Relaxed structures: GaAlSe3

In GaAlSe3, a fraction x of the Se atoms was replaced by Te. Every composition used one cell of 10 atoms with 6 of these sites, and the atoms and the lattice relaxed.

GaAlSe3 (Cc), relaxed in HSE06 (our DFT code):
{"group": "Cc", "cell": {"a": 11.866, "b": 6.803, "c": 7.39, "beta": 120.95}, "sites": [["Al", "4a", 0.1583, 0.4347, 0.4869], ["Ga", "4a", 0.499, 0.4012, 0.499], ["Se", "4a", 0.131, 0.0876, 0.3849], ["Se", "4a", 0.2947, 0.4105, 0.871], ["Se", "4a", 0.4556, 0.0879, 0.3496]]}

GaAlSe3 (Cc), relaxed in LDA (GPAW):
{"group": "Cc", "cell": {"a": 11.468, "b": 6.617, "c": 7.264, "beta": 120.87}, "sites": [["Al", "4a", 0.1574, 0.4324, 0.4866], ["Ga", "4a", 0.499, 0.4035, 0.4969], ["Se", "4a", 0.1411, 0.0792, 0.3856], ["Se", "4a", 0.2954, 0.3926, 0.8747], ["Se", "4a", 0.4457, 0.0809, 0.3476]]}

GaAlSe3 (Cc), relaxed in r2SCAN+D3(BJ)-ATM (our DFT code):
{"group": "Cc", "cell": {"a": 11.701, "b": 6.729, "c": 7.358, "beta": 120.87}, "sites": [["Al", "4a", 0.1582, 0.4329, 0.4871], ["Ga", "4a", 0.4991, 0.4013, 0.4978], ["Se", "4a", 0.1343, 0.0838, 0.3838], ["Se", "4a", 0.2949, 0.4049, 0.8718], ["Se", "4a", 0.4521, 0.0844, 0.3508]]}

GaAlSe3 (Cc), relaxed in r2SCANh+SOC (our DFT code):
{"group": "Cc", "cell": {"a": 11.789, "b": 6.767, "c": 7.378, "beta": 120.91}, "sites": [["Al", "4a", 0.1584, 0.4337, 0.4872], ["Ga", "4a", 0.4992, 0.4012, 0.4985], ["Se", "4a", 0.1317, 0.086, 0.3837], ["Se", "4a", 0.2948, 0.4093, 0.871], ["Se", "4a", 0.4546, 0.0867, 0.3511]]}

Ga2Al2TeSe5 (P1), relaxed in PBEsol (our DFT code):
10
Lattice="-3.0605 -3.4009 -5.0058 -3.0505 3.4705 -5.0581 7.4612 0.0108 -0.0532" pbc="T T T"
Se 1.653 -0.534 -8.038
Se -2.079 0.746 -8.024
Al 3.378 0.511 -6.669
Al -0.358 -0.31 -6.649
Ga 4.356 -2.712 -5.041
Ga 0.699 2.745 -5.018
Se 3.554 -0.556 -4.602
Se -0.185 0.632 -4.525
Te 2.045 0.521 -1.547
Se 5.77 -0.617 -1.341

Ga2Al2TeSe5 (P1), relaxed in r2SCAN (our DFT code):
10
Lattice="-3.0979 -3.4386 -5.0835 -3.0926 3.524 -5.144 7.5243 0.006 -0.0335" pbc="T T T"
Se 1.628 -0.451 -8.147
Se -2.131 0.688 -8.128
Al -0.376 -0.301 -6.753
Al 3.383 0.516 -6.764
Ga 4.383 -2.736 -5.106
Ga 0.698 2.78 -5.092
Se 3.539 -0.59 -4.724
Se -0.207 0.669 -4.65
Te 2.091 0.56 -1.503
Se 5.844 -0.662 -1.287

Ga2Al2TeSe5 (P1), relaxed in LDA (SIESTA):
10
Lattice="-3.0384 -3.3823 -4.9638 -3.0213 3.4191 -4.9981 7.4294 0.0182 -0.0713" pbc="T T T"
Se 1.679 -0.593 -7.963
Se -2.042 0.749 -7.958
Al -0.337 -0.339 -6.588
Al 3.387 0.506 -6.62
Ga 4.343 -2.699 -5.011
Ga 0.699 2.707 -4.974
Se 3.591 -0.526 -4.537
Se -0.175 0.588 -4.455
Te 2.012 0.496 -1.57
Se 5.725 -0.579 -1.383

GaAlTe2Se (Cc), relaxed in HSE06 (our DFT code):
{"group": "Cc", "cell": {"a": 12.529, "b": 7.122, "c": 7.974, "beta": 120.78}, "sites": [["Al", "4a", 0.1522, 0.4433, 0.4864], ["Ga", "4a", 0.4978, 0.3928, 0.493], ["Se", "4a", 0.459, 0.0876, 0.361], ["Te", "4a", 0.1344, 0.0851, 0.3795], ["Te", "4a", 0.2952, 0.3981, 0.8715]]}

GaAlTe2Se (Cc), relaxed in PBEsol (our DFT code):
{"group": "Cc", "cell": {"a": 12.256, "b": 7.029, "c": 7.886, "beta": 120.84}, "sites": [["Al", "4a", 0.151, 0.4429, 0.4866], ["Ga", "4a", 0.4981, 0.3942, 0.4915], ["Se", "4a", 0.4511, 0.0851, 0.357], ["Te", "4a", 0.1417, 0.0813, 0.3808], ["Te", "4a", 0.2967, 0.3853, 0.8755]]}

GaAlTe2Se (Cc), relaxed in r2SCAN (our DFT code):
{"group": "Cc", "cell": {"a": 12.491, "b": 7.122, "c": 7.975, "beta": 120.76}, "sites": [["Al", "4a", 0.1518, 0.4428, 0.4865], ["Ga", "4a", 0.4979, 0.3927, 0.4926], ["Se", "4a", 0.458, 0.0876, 0.3611], ["Te", "4a", 0.1354, 0.0844, 0.3792], ["Te", "4a", 0.2955, 0.3969, 0.872]]}

GaAlTe2Se (Cc), relaxed in LDA (GPAW):
{"group": "Cc", "cell": {"a": 12.056, "b": 6.95, "c": 7.807, "beta": 121.05}, "sites": [["Al", "4a", 0.1505, 0.4422, 0.4864], ["Ga", "4a", 0.4987, 0.3963, 0.4912], ["Se", "4a", 0.4478, 0.0841, 0.3555], ["Te", "4a", 0.1447, 0.0801, 0.3816], ["Te", "4a", 0.2969, 0.3812, 0.8768]]}

GaAlTe2Se (Cc), relaxed in r2SCAN+D3(BJ)-ATM (our DFT code):
{"group": "Cc", "cell": {"a": 12.36, "b": 7.078, "c": 7.931, "beta": 120.82}, "sites": [["Al", "4a", 0.1514, 0.442, 0.4865], ["Ga", "4a", 0.4982, 0.3927, 0.4919], ["Se", "4a", 0.4553, 0.0859, 0.3602], ["Te", "4a", 0.1379, 0.083, 0.3794], ["Te", "4a", 0.2959, 0.3933, 0.8734]]}

GaAlTe2Se (Cc), relaxed in r2SCANh+SOC (our DFT code):
{"group": "Cc", "cell": {"a": 12.472, "b": 7.111, "c": 7.963, "beta": 120.78}, "sites": [["Al", "4a", 0.1519, 0.4427, 0.4864], ["Ga", "4a", 0.498, 0.3926, 0.4926], ["Se", "4a", 0.4583, 0.0875, 0.3617], ["Te", "4a", 0.135, 0.0845, 0.3789], ["Te", "4a", 0.2955, 0.3978, 0.8719]]}

Ga2Al2Te5Se (P1), relaxed in PBEsol (our DFT code):
10
Lattice="-3.2315 -3.6011 -5.3326 -3.2058 3.5322 -5.3018 7.903 0.0279 -0.0822" pbc="T T T"
Te 1.809 -0.805 -8.568
Te -2.165 0.795 -8.483
Al -0.358 -0.486 -7.046
Al 3.595 0.398 -7.006
Ga 4.644 -2.821 -5.422
Ga 0.711 2.875 -5.289
Se 3.83 -0.661 -4.925
Te -0.126 0.538 -4.719
Te 6.063 -0.567 -1.537
Te 2.126 0.569 -1.55

Ga2Al2Te5Se (P1), relaxed in r2SCAN (our DFT code):
10
Lattice="-3.2854 -3.6638 -5.4524 -3.2546 3.576 -5.4119 7.9973 0.0334 -0.0647" pbc="T T T"
Te 1.788 -0.73 -8.716
Te -2.23 0.707 -8.655
Al -0.39 -0.502 -7.193
Al 3.62 0.4 -7.148
Ga 4.692 -2.856 -5.523
Ga 0.718 2.892 -5.39
Se 3.855 -0.695 -5.094
Te -0.156 0.555 -4.884
Te 6.165 -0.599 -1.484
Te 2.177 0.604 -1.508

Ga2Al2Te5Se (P1), relaxed in LDA (SIESTA):
10
Lattice="-3.1998 -3.5671 -5.2722 -3.1816 3.5195 -5.2514 7.8537 0.0199 -0.0931" pbc="T T T"
Te 1.825 -0.83 -8.492
Te -2.127 0.833 -8.398
Al -0.336 -0.477 -6.983
Al 3.59 0.406 -6.938
Ga 4.623 -2.807 -5.367
Ga 0.702 2.872 -5.246
Se 3.819 -0.639 -4.843
Te -0.122 0.535 -4.656
Te 6.011 -0.559 -1.561
Te 2.1 0.557 -1.57

GaAlTe3 (Cc), relaxed in HSE06 (our DFT code):
{"group": "Cc", "cell": {"a": 12.814, "b": 7.345, "c": 8.014, "beta": 120.57}, "sites": [["Al", "4a", 0.1591, 0.4351, 0.4887], ["Ga", "4a", 0.498, 0.4037, 0.4987], ["Te", "4a", 0.1337, 0.0843, 0.384], ["Te", "4a", 0.296, 0.4003, 0.8738], ["Te", "4a", 0.452, 0.0874, 0.3461]]}

GaAlTe3 (Cc), relaxed in PBEsol (our DFT code):
{"group": "Cc", "cell": {"a": 12.536, "b": 7.223, "c": 7.926, "beta": 120.38}, "sites": [["Al", "4a", 0.1587, 0.4347, 0.4895], ["Ga", "4a", 0.4978, 0.4059, 0.4975], ["Te", "4a", 0.1404, 0.0792, 0.3843], ["Te", "4a", 0.2971, 0.386, 0.8774], ["Te", "4a", 0.4446, 0.0843, 0.3427]]}

GaAlTe3 (Cc), relaxed in r2SCANh+SOC (our DFT code):
{"group": "Cc", "cell": {"a": 12.785, "b": 7.335, "c": 8.017, "beta": 120.5}, "sites": [["Al", "4a", 0.1592, 0.4344, 0.4889], ["Ga", "4a", 0.4981, 0.4034, 0.4984], ["Te", "4a", 0.1335, 0.0834, 0.3828], ["Te", "4a", 0.2961, 0.4007, 0.8735], ["Te", "4a", 0.4517, 0.0865, 0.3478]]}

GaAlTe3 (Cc), relaxed in LDA (SIESTA):
{"group": "Cc", "cell": {"a": 12.42, "b": 7.172, "c": 7.879, "beta": 120.25}, "sites": [["Al", "4a", 0.3413, 0.0657, 0.0094], ["Ga", "4a", 0.0024, 0.0934, 0.0036], ["Te", "4a", 0.0577, 0.4177, 0.1584], ["Te", "4a", 0.2028, 0.1186, 0.6211], ["Te", "4a", 0.3571, 0.4221, 0.116]]}
